Relaxed crystal structures

TlGeF3 (Cm), relaxed in rev-vdW-DF2:
{"group": "Cm", "cell": {"a": 6.785, "b": 6.321, "c": 4.803, "beta": 104.1}, "sites": [["Tl", "2a", 0, 0, 0], ["Ge", "2a", 0.4267, 0, 0.5521], ["F", "2a", 0.4403, 0, 0.9484], ["F", "4b", 0.1265, 0.2832, 0.6157]]}

TlCdF3 (Pm-3m), relaxed in rev-vdW-DF2:
{"group": "Pm-3m", "cell": {"a": 4.437}, "sites": [["Tl", "1a", 0, 0, 0], ["Cd", "1b", 0.5, 0.5, 0.5], ["F", "3c", 0, 0.5, 0.5]]}

CsPbF3 (Pm-3m), relaxed in rev-vdW-DF2:
{"group": "Pm-3m", "cell": {"a": 4.852}, "sites": [["Cs", "1a", 0, 0, 0], ["Pb", "1b", 0.5, 0.5, 0.5], ["F", "3c", 0, 0.5, 0.5]]}

MgGaF3 (Pm-3m), relaxed in rev-vdW-DF2:
{"group": "Pm-3m", "cell": {"a": 4.02}, "sites": [["Ga", "1a", 0, 0, 0], ["Mg", "1b", 0.5, 0.5, 0.5], ["F", "3c", 0, 0.5, 0.5]]}

HgScF3 (Pm-3m), relaxed in rev-vdW-DF2:
{"group": "Pm-3m", "cell": {"a": 4.216}, "sites": [["Hg", "1a", 0, 0, 0], ["Sc", "1b", 0.5, 0.5, 0.5], ["F", "3c", 0, 0.5, 0.5]]}

ScKrF3 (Pm-3m), relaxed in rev-vdW-DF2:
{"group": "Pm-3m", "cell": {"a": 4.197}, "sites": [["Kr", "1a", 0, 0, 0], ["Sc", "1b", 0.5, 0.5, 0.5], ["F", "3c", 0, 0.5, 0.5]]}

CsPbF3 (R3c), relaxed in rev-vdW-DF2:
{"group": "R3c", "cell": {"a": 6.895, "c": 16.268}, "sites": [["Cs", "6a", 0, 0, 0.264], ["Pb", "6a", 0, 0, 0.0126], ["F", "18b", 0.5746, 0.0269, 0.2553]]}

CsSnF3 (R3m), relaxed in rev-vdW-DF2:
{"group": "R3m", "cell": {"a": 7.001, "c": 7.872}, "sites": [["Cs", "3a", 0, 0, 0], ["Sn", "3a", 0, 0, 0.5052], ["F", "9b", 0.1371, 0.8629, 0.3349]]}

CsSnF3 (R3c), relaxed in rev-vdW-DF2:
{"group": "R3c", "cell": {"a": 7.055, "c": 15.674}, "sites": [["Cs", "6a", 0, 0, 0], ["Sn", "6a", 0, 0, 0.2485], ["F", "18b", 0.0733, 0.4629, 0.4978]]}

KSnF3 (R3c), relaxed in rev-vdW-DF2:
{"group": "R3c", "cell": {"a": 6.789, "c": 14.562}, "sites": [["K", "6a", 0, 0, 0], ["Sn", "6a", 0, 0, 0.2565], ["F", "18b", 0.0905, 0.4262, 0.5153]]}

RbSnF3 (R3c), relaxed in rev-vdW-DF2:
{"group": "R3c", "cell": {"a": 6.944, "c": 15.043}, "sites": [["Rb", "6a", 0, 0, 0], ["Sn", "6a", 0, 0, 0.2524], ["F", "18b", 0.083, 0.4415, 0.5064]]}

TlSnF3 (R3c), relaxed in rev-vdW-DF2:
{"group": "R3c", "cell": {"a": 6.898, "c": 14.719}, "sites": [["Tl", "6a", 0, 0, 0], ["Sn", "6a", 0, 0, 0.25], ["F", "18b", 0.0836, 0.4428, 0.5092]]}

LiSnF3 (R3m), relaxed in rev-vdW-DF2:
{"group": "R3m", "cell": {"a": 5.702, "c": 7.173}, "sites": [["Li", "3a", 0, 0, 0], ["Sn", "3a", 0, 0, 0.4284], ["F", "9b", 0.176, 0.824, 0.8833]]}

TlPbF3 (R3c), relaxed in rev-vdW-DF2:
{"group": "R3c", "cell": {"a": 6.819, "c": 15.028}, "sites": [["Tl", "6a", 0, 0, 0], ["Pb", "6a", 0, 0, 0.2525], ["F", "18b", 0.0587, 0.4387, 0.5272]]}

LiPbF3 (R3m), relaxed in r2SCAN:
{"group": "R3m", "cell": {"a": 5.527, "c": 6.923}, "sites": [["Li", "3a", 0, 0, 0], ["Pb", "3a", 0, 0, 0.4549], ["F", "9b", 0.1715, 0.8285, 0.8552]]}

LiSnF3 (P4mm), relaxed in r2SCAN:
{"group": "P4mm", "cell": {"a": 3.741, "c": 4.547}, "sites": [["Sn", "1a", 0, 0, 0], ["Li", "1b", 0.5, 0.5, 0.5595], ["F", "1b", 0.5, 0.5, 0.1544], ["F", "2c", 0.5, 0, 0.6964]]}

TlSnF3 (Cc), relaxed in r2SCAN+rVV10:
{"group": "Cc", "cell": {"a": 12.17, "b": 6.194, "c": 5.487, "beta": 113.93}, "sites": [["Tl", "4a", 0, 0.2526, 0], ["Sn", "4a", 0.2432, 0.2462, 0.7479], ["F", "4a", 0.0638, 0.3287, 0.5684], ["F", "4a", 0.158, 0.0128, 0.3782], ["F", "4a", 0.2286, 0.3873, 0.0965]]}

TlSnF3 (Cc), relaxed in rev-vdW-DF2:
{"group": "Cc", "cell": {"a": 11.565, "b": 6.274, "c": 6.024, "beta": 114.17}, "sites": [["Tl", "4a", 0, 0.2494, 0], ["Sn", "4a", 0.2454, 0.2445, 0.7457], ["F", "4a", 0.0541, 0.3299, 0.5937], ["F", "4a", 0.1612, 0.0192, 0.3799], ["F", "4a", 0.243, 0.4, 0.0725]]}
